Relaxed surfaces of RbTl3O5 (Pnma)

Miller indices refer to the conventional cell with roughly a = 10.0 Å, b = 3.5 Å, c = 17.5 Å. A slab's termination, or an adsorbate's site, needn't be the most stable one. Unless it was free, the lattice is the bulk crystal's, which may come from another functional.

A (101) slab with NH3 added as an adsorbate (3 H, 1 N, 40 O, 8 Rb and 24 Tl atoms), relaxed in r2SCAN with the first 18 atoms held:
76
Lattice="6.9569 0 0 0 20.1086 0 0 0 23.237" pbc="T T F"
O 0.866 10.052 6.723
O 4.348 10.069 6.724
O 0.834 18.113 6.946
O 4.313 18.118 6.946
Rb 6.096 3.196 7.15
Rb 2.618 3.196 7.151
Rb 0.869 12.76 7.338
Tl 2.599 19.433 7.294
Tl 6.08 19.434 7.294
Rb 4.348 12.779 7.352
O 0.906 0.756 7.703
O 4.385 0.756 7.705
Tl 2.609 9.335 7.72
Tl 6.083 9.334 7.73
O 6.086 7.142 7.85
O 2.61 7.142 7.85
O 2.607 15.679 8.773
O 6.085 15.678 8.772
Tl 0.863 17.017 8.891
Tl 4.342 17.02 8.891
O 0.891 4.445 8.993
O 4.38 4.44 8.991
O 2.631 11.272 8.958
O 6.111 11.274 8.96
Tl 0.879 6.664 9.155
Tl 4.353 6.662 9.152
O 2.419 18.773 9.54
O 5.897 18.776 9.543
Tl 0.907 0.58 9.935
Tl 4.387 0.576 9.935
O 0.914 8.724 10.119
O 4.41 8.726 10.122
O 2.65 1.86 10.223
O 6.126 1.857 10.25
Tl 0.914 11.112 10.344
Tl 4.393 11.109 10.343
Tl 2.644 4.021 10.461
Tl 6.12 4.017 10.463
O 0.985 13.375 10.707
O 4.465 13.371 10.705
Tl 2.722 14.672 10.803
Tl 6.198 14.674 10.802
O 2.665 6.248 10.917
O 6.135 6.233 10.978
O 0.636 16.638 11.238
O 4.112 16.626 11.236
Tl 2.66 8.512 11.689
Tl 6.139 8.517 11.715
Tl 2.561 18.354 11.806
Tl 6.043 18.367 11.816
O 2.702 10.724 11.856
O 6.184 10.725 11.863
O 0.922 3.802 12.007
O 4.376 3.807 12.013
O 0.833 19.799 11.977
O 4.306 19.792 11.976
Tl 0.89 5.754 12.837
Tl 4.397 5.768 12.833
O 0.934 7.862 13.011
O 4.39 7.879 13.026
Rb 2.629 1.815 13.147
Rb 6.11 1.874 13.184
O 2.728 14.567 13.196
O 6.206 14.568 13.193
Rb 1 12.309 13.462
Rb 4.479 12.307 13.461
Tl 0.801 16.019 13.518
Tl 4.28 16.02 13.518
O 2.409 17.385 13.802
O 5.888 17.385 13.804
O 6.126 5.144 14.245
O 2.643 5.303 14.274
H 6.201 5.747 14.995
H 2.623 7.132 15.034
N 2.482 6.191 15.404
H 3.302 6.011 15.98

A (101) slab with NH3 added as an adsorbate (3 H, 1 N, 40 O, 8 Rb and 24 Tl atoms), relaxed in r2SCAN with the first 18 atoms held:
76
Lattice="6.9569 0 0 0 20.1086 0 0 0 23.237" pbc="T T F"
O 0.866 10.052 6.723
O 4.348 10.069 6.724
O 0.834 18.113 6.946
O 4.313 18.118 6.946
Rb 6.096 3.196 7.15
Rb 2.618 3.196 7.151
Rb 0.869 12.76 7.338
Tl 2.599 19.433 7.294
Tl 6.08 19.434 7.294
Rb 4.348 12.779 7.352
O 0.906 0.756 7.703
O 4.385 0.756 7.705
Tl 2.609 9.335 7.72
Tl 6.083 9.334 7.73
O 6.086 7.142 7.85
O 2.61 7.142 7.85
O 2.607 15.679 8.773
O 6.085 15.678 8.772
Tl 0.855 17.013 8.92
Tl 4.333 17.018 8.919
O 0.895 4.315 8.963
O 4.376 4.31 8.962
O 2.633 11.288 8.98
O 6.126 11.294 8.99
Tl 0.891 6.593 9.107
Tl 4.371 6.578 9.098
O 2.373 18.743 9.505
O 5.856 18.738 9.507
Tl 0.936 0.606 9.977
Tl 4.414 0.601 9.98
O 4.422 8.745 10.014
O 0.938 8.761 10.047
O 2.679 1.788 10.263
O 6.155 1.788 10.265
Tl 4.403 11.008 10.343
Tl 0.93 11.066 10.42
O 1.007 13.417 10.37
Tl 2.667 4.051 10.506
Tl 6.148 4.054 10.508
O 4.478 13.357 10.628
O 2.667 6.281 10.66
O 6.151 6.286 10.668
Tl 2.737 14.587 10.772
Tl 6.223 14.575 10.765
O 0.617 16.657 11.219
O 4.084 16.664 11.217
Tl 2.692 8.339 11.557
Tl 6.155 8.347 11.579
Tl 2.529 18.326 11.817
Tl 6.022 18.327 11.817
O 0.949 3.809 11.924
O 4.424 3.802 11.921
O 2.72 10.606 11.862
O 6.191 10.603 11.889
O 0.812 19.708 11.978
O 4.289 19.697 11.977
O 4.424 7.748 12.909
O 0.96 7.782 12.949
O 2.778 14.549 13.092
O 6.217 14.54 13.081
Rb 2.686 2.109 13.315
Rb 6.168 2.095 13.305
Tl 0.951 5.625 13.32
Tl 4.433 5.602 13.336
Rb 4.45 12.215 13.467
Tl 0.809 15.902 13.455
Tl 4.279 15.976 13.457
O 2.337 17.3 13.791
O 5.847 17.316 13.794
Rb 1.062 10.283 14.062
O 2.686 4.903 14.295
O 6.178 4.876 14.279
H 4.075 8.804 14.38
N 3.742 9.306 15.226
H 3.2 8.593 15.71
H 4.557 9.421 15.82

A (101) slab (40 O, 8 Rb and 24 Tl atoms), relaxed in r2SCAN with the first 18 atoms held:
72
Lattice="6.9569 0 0 0 20.1086 0 0 0 23.237" pbc="T T F"
O 0.866 10.052 6.723
O 4.348 10.069 6.724
O 0.834 18.113 6.946
O 4.313 18.118 6.946
Rb 6.096 3.196 7.15
Rb 2.618 3.196 7.151
Rb 0.869 12.76 7.338
Tl 2.599 19.433 7.294
Tl 6.08 19.434 7.294
Rb 4.348 12.779 7.352
O 0.906 0.756 7.703
O 4.385 0.756 7.705
Tl 2.609 9.335 7.72
Tl 6.083 9.334 7.73
O 6.086 7.142 7.85
O 2.61 7.142 7.85
O 2.607 15.679 8.773
O 6.085 15.678 8.772
Tl 0.856 17.015 8.92
Tl 4.332 17.02 8.919
O 0.894 4.312 8.962
O 4.373 4.306 8.955
O 2.63 11.285 8.994
O 6.126 11.292 9
Tl 0.891 6.592 9.109
Tl 4.37 6.572 9.093
O 2.377 18.741 9.504
O 5.858 18.734 9.506
Tl 0.933 0.612 9.975
Tl 4.41 0.601 9.977
O 4.422 8.744 10.012
O 0.942 8.758 10.072
O 2.677 1.787 10.257
O 6.15 1.786 10.256
Tl 4.402 10.994 10.348
Tl 0.933 11.057 10.437
O 1.014 13.416 10.389
Tl 2.665 4.049 10.507
Tl 6.144 4.051 10.508
O 2.666 6.274 10.65
O 4.485 13.357 10.646
O 6.147 6.279 10.654
Tl 2.742 14.593 10.776
Tl 6.231 14.583 10.764
O 0.617 16.661 11.22
O 4.081 16.664 11.219
Tl 2.7 8.321 11.574
Tl 6.144 8.327 11.587
Tl 2.53 18.333 11.812
Tl 6.024 18.336 11.815
O 0.943 3.795 11.921
O 4.421 3.8 11.916
O 2.731 10.601 11.896
O 6.204 10.596 11.907
O 0.814 19.714 11.976
O 4.289 19.7 11.977
O 0.95 7.745 12.944
O 4.42 7.742 12.913
O 2.786 14.567 13.104
O 6.225 14.557 13.086
Rb 2.686 2.094 13.31
Rb 6.16 2.101 13.316
Tl 0.949 5.593 13.342
Tl 4.426 5.607 13.34
Rb 4.512 12.302 13.402
Tl 0.812 15.917 13.459
Tl 4.279 16.002 13.465
O 2.335 17.319 13.794
O 5.849 17.335 13.796
Rb 1.015 10.178 14.048
O 2.69 4.85 14.284
O 6.164 4.855 14.284
